Relaxed surfaces of Hg2Cd2ZnTe5 (I-4m2)

Miller indices refer to the conventional cell with roughly a = 4.6 Å, c = 32.7 Å. A slab's termination, or an adsorbate's site, needn't be the most stable one. Unless it was free, the lattice is the bulk crystal's, which may come from another functional.

A (001) slab (4 Cd, 4 Hg, 10 Te and 2 Zn atoms), relaxed in r2SCAN+rVV10 with the first 10 atoms held:
20
Lattice="6.4146 0 0 0 6.4146 0 0 0 30.5581" pbc="T T F"
Te 4.811 1.604 12.199
Te 1.604 4.811 12.199
Cd 0 0 13.859
Cd 3.207 3.207 13.859
Te 1.604 1.604 15.53
Te 4.811 4.811 15.53
Zn 3.207 0 16.946
Zn 0 3.207 16.946
Te 4.811 1.604 18.362
Te 1.604 4.811 18.362
Hg 0 0 8.615
Te 1.857 1.857 8.772
Te 4.558 4.558 8.772
Hg 3.207 0 10.499
Hg 0 3.207 10.499
Cd 0 0 20.053
Cd 3.207 3.207 20.053
Te 1.857 1.35 21.774
Te 4.557 5.064 21.774
Hg 0 3.207 21.919

A (1 1 10) slab (10 Cd, 10 Hg, 25 Te and 5 Zn atoms), relaxed in r2SCAN+rVV10:
50
Lattice="6.4146 0 0 0 22.7793 0 0 0 23.7759" pbc="T T F"
Te 4.797 11.434 6.935
Te 4.787 6.798 6.996
Te 4.713 16.092 7.052
Te 4.925 2.086 7.183
Te 4.626 20.673 7.425
Hg 6.083 9.127 7.792
Hg 6.015 13.77 7.807
Cd 6.082 4.506 7.875
Cd 5.998 18.346 7.992
Zn 6.045 22.726 8.099
Hg 3.404 11.443 9.349
Cd 3.353 2.188 9.504
Hg 3.489 6.865 9.47
Cd 3.338 16.085 9.501
Te 1.808 4.549 9.618
Te 1.765 9.138 9.586
Te 1.732 13.754 9.573
Te 1.707 22.665 9.645
Zn 3.293 20.51 9.683
Te 1.683 18.374 9.783
Te 4.846 11.496 11.828
Cd 0.071 13.788 11.84
Te 4.846 2.251 11.948
Hg 0.134 4.501 11.887
Te 4.968 6.874 11.888
Hg 0.134 9.247 11.889
Te 4.866 16.121 11.909
Zn 0.06 18.264 11.888
Te 4.866 20.406 11.867
Cd 0.071 22.739 11.936
Te 1.683 18.153 13.993
Te 1.707 13.862 14.13
Zn 3.293 16.017 14.093
Te 1.765 4.61 14.19
Te 1.808 9.199 14.158
Te 1.732 22.773 14.203
Hg 3.489 6.882 14.305
Cd 3.353 11.56 14.271
Cd 3.338 20.442 14.275
Hg 3.404 2.305 14.427
Zn 6.045 13.801 15.677
Cd 5.998 18.181 15.784
Cd 6.082 9.241 15.901
Hg 6.083 4.621 15.984
Hg 6.015 22.757 15.969
Te 4.626 15.855 16.351
Te 4.925 11.662 16.593
Te 4.713 20.436 16.724
Te 4.797 2.314 16.84
Te 4.787 6.95 16.78

A (001) slab (2 Cd, 2 Hg, 5 Te and 1 Zn atoms), relaxed in r2SCAN+rVV10 with the first 4 atoms held:
10
Lattice="4.5358 0 0 0 4.5358 0 0 0 28.891" pbc="T T F"
Cd 0 0 12.192
Te 0 2.268 13.863
Zn 2.268 2.268 15.279
Te 2.268 0 16.695
Te 0 2.268 7.197
Hg 2.268 2.268 8.783
Te 2.268 0 10.557
Cd 0 0 18.357
Te 0 2.268 20.048
Hg 2.268 2.268 21.81

A (100) slab (10 Cd, 10 Hg, 25 Te and 5 Zn atoms), relaxed in r2SCAN+rVV10:
50
Lattice="4.5358 0 0 0 32.3562 0 0 0 23.4516" pbc="T T F"
Te 2.268 8.103 6.893
Te 2.268 20.96 6.862
Te 2.268 27.705 6.929
Te 2.268 1.366 6.985
Te 2.268 14.854 7.146
Hg 0 6.754 7.723
Cd 0 19.639 7.728
Hg 0 26.35 7.748
Zn 0 0.302 7.783
Cd 0 13.457 7.843
Hg 2.268 22.434 9.234
Cd 2.268 2.911 9.329
Hg 2.268 9.505 9.306
Te 0 4.604 9.45
Te 0 24.151 9.42
Cd 2.268 29.078 9.369
Te 0 11.228 9.47
Zn 2.268 16.085 9.461
Te 0 17.538 9.522
Te 0 30.773 9.559
Te 2.268 1.367 11.726
Hg 0 6.295 11.726
Te 2.268 7.984 11.726
Cd 0 12.922 11.726
Te 2.268 14.641 11.726
Cd 0 19.302 11.726
Te 2.268 20.983 11.726
Hg 0 25.775 11.726
Te 2.268 27.483 11.726
Zn 0 32.276 11.726
Te 0 17.538 13.93
Te 0 30.773 13.893
Te 0 4.604 14.002
Te 0 11.228 13.982
Zn 2.268 16.085 13.991
Te 0 24.151 14.032
Cd 2.268 2.911 14.122
Hg 2.268 9.505 14.146
Cd 2.268 29.078 14.082
Hg 2.268 22.434 14.218
Cd 0 13.457 15.609
Zn 0 0.302 15.668
Hg 0 6.754 15.728
Cd 0 19.639 15.723
Hg 0 26.35 15.704
Te 2.268 14.854 16.306
Te 2.268 1.366 16.467
Te 2.268 27.705 16.523
Te 2.268 8.103 16.559
Te 2.268 20.96 16.59

A (118) slab (20 Cd, 20 Hg, 50 Te and 10 Zn atoms), relaxed in r2SCAN+rVV10 with the first 38 atoms held:
100
Lattice="12.8292 0 0 3.2073 20.6475 0 0 0 26.9452" pbc="T T F"
Te 4.811 12.563 11.336
Te 11.226 12.563 11.336
Cd 6.415 10.257 11.554
Cd 12.829 10.257 11.554
Te 4.811 7.96 11.78
Te 11.226 7.96 11.78
Hg 6.415 5.651 11.995
Hg 12.829 5.651 11.995
Te 4.811 3.349 12.216
Te 11.226 3.349 12.216
Hg 6.415 1.046 12.437
Hg 12.829 1.046 12.437
Te 8.018 19.385 12.652
Te 14.433 19.385 12.652
Cd 3.207 17.088 12.878
Cd 9.622 17.088 12.878
Te 8.018 14.782 13.096
Te 14.433 14.782 13.096
Zn 3.207 12.676 13.473
Zn 9.622 12.676 13.473
Te 8.018 10.57 13.849
Te 14.433 10.57 13.849
Cd 3.207 8.264 14.067
Cd 9.622 8.264 14.067
Te 1.604 5.968 14.293
Te 8.018 5.968 14.293
Hg 3.207 3.659 14.508
Hg 9.622 3.659 14.508
Te 1.604 1.356 14.729
Te 8.018 1.356 14.729
Hg 6.415 19.701 14.95
Hg 12.829 19.701 14.95
Te 4.811 17.392 15.165
Te 11.226 17.392 15.165
Cd 6.415 15.095 15.391
Cd 12.829 15.095 15.391
Te 4.811 12.789 15.609
Te 11.226 12.789 15.609
Te 11.524 7.727 7
Te 10.895 2.57 7.399
Te 4.604 2.659 7.439
Hg 11.651 5.153 7.52
Te 7.998 18.665 7.962
Te 14.465 18.754 7.978
Hg 6.447 4.242 8.444
Cd 5.927 0.442 8.522
Cd 12.432 0.544 8.551
Te 7.756 14.573 8.661
Te 14.178 14.586 8.657
Te 14.147 10.056 9.041
Te 7.785 9.995 9.09
Zn 2.741 16.709 9.107
Zn 9.165 16.676 9.124
Hg 10.039 8.392 9.17
Te 1.409 5.425 9.521
Cd 2.677 12.363 9.606
Cd 9.081 12.353 9.59
Te 8.218 5.668 9.771
Hg 9.693 3.229 9.868
Hg 3.195 3.369 9.903
Hg 2.632 7.875 10.03
Te 8.095 0.825 10.187
Te 1.752 0.851 10.221
Cd 6.457 19.093 10.281
Cd 12.887 19.116 10.274
Te 4.843 16.795 10.625
Te 11.269 16.807 10.626
Zn 6.43 14.652 10.923
Zn 12.849 14.65 10.921
Zn 6.438 10.712 16.023
Zn 12.842 10.69 16.023
Te 11.261 8.542 16.324
Te 4.85 8.562 16.315
Te 4.963 3.855 16.724
Cd 12.883 6.236 16.673
Cd 6.461 6.261 16.663
Te 11.298 3.882 16.759
Hg 9.046 17.495 16.911
Hg 6.403 1.339 17.042
Hg 12.901 1.477 17.077
Te 14.633 19.683 17.174
Cd 9.095 13.022 17.334
Cd 2.663 12.966 17.36
Te 7.818 19.937 17.426
Zn 2.746 8.627 17.828
Zn 9.16 8.692 17.832
Hg 3.623 16.948 17.771
Te 7.728 15.317 17.905
Te 14.204 15.332 17.854
Te 14.172 10.739 18.287
Te 7.762 10.805 18.286
Cd 2.814 4.149 18.393
Cd 9.131 4.275 18.425
Hg 9.658 0.468 18.499
Te 1.641 6.587 18.963
Te 7.993 6.699 18.987
Hg 5.226 20.193 19.428
Te 1.27 2.13 19.548
Te 7.815 2.051 19.504
Te 5.086 17.622 19.954
